Relaxed surfaces of WSe4HfCl2 (C2)

Miller indices refer to the conventional cell with roughly a = 6.5 Å, b = 11.7 Å, c = 19.9 Å, beta = 97.4°. A slab's termination, or an adsorbate's site, needn't be the most stable one. Unless it was free, the lattice is the bulk crystal's, which may come from another functional.

A (001) slab (8 Cl, 4 Hf, 16 Se and 4 W atoms), relaxed in r2SCAN+rVV10:
32
Lattice="6.5351 0 0 3.2676 5.8771 0 0 0 32.7206" pbc="T T F"
Se 7.166 5.837 7.475
Cl 5.986 2.479 8.135
Cl 2.719 3.32 8.133
Se 5.256 5.837 8.811
Hf 3.931 1.677 9.613
Hf 7.199 4.122 9.615
Se 9.138 5.839 10.431
Cl 1.88 2.488 11.109
Cl 5.143 3.31 11.113
Se 7.204 5.833 11.736
Se 3.916 2.024 14.706
Se 7.184 2.022 14.698
Se 5.547 4.961 14.707
Se 8.826 4.955 14.711
W 0.65 0.081 16.36
W 3.918 0.075 16.36
W 2.281 3.01 16.362
W 5.554 3.01 16.358
Se 3.919 2.024 18.015
Se 7.186 2.022 18.022
Se 5.545 4.955 18.009
Se 8.824 4.961 18.013
Se 7.166 5.833 20.985
Cl 5.955 2.488 21.612
Cl 2.692 3.31 21.608
Se 5.232 5.839 22.29
Hf 3.905 1.677 23.107
Hf 7.172 4.122 23.106
Se 9.115 5.837 23.909
Cl 1.849 2.479 24.586
Cl 5.116 3.32 24.588
Se 7.205 5.837 25.246
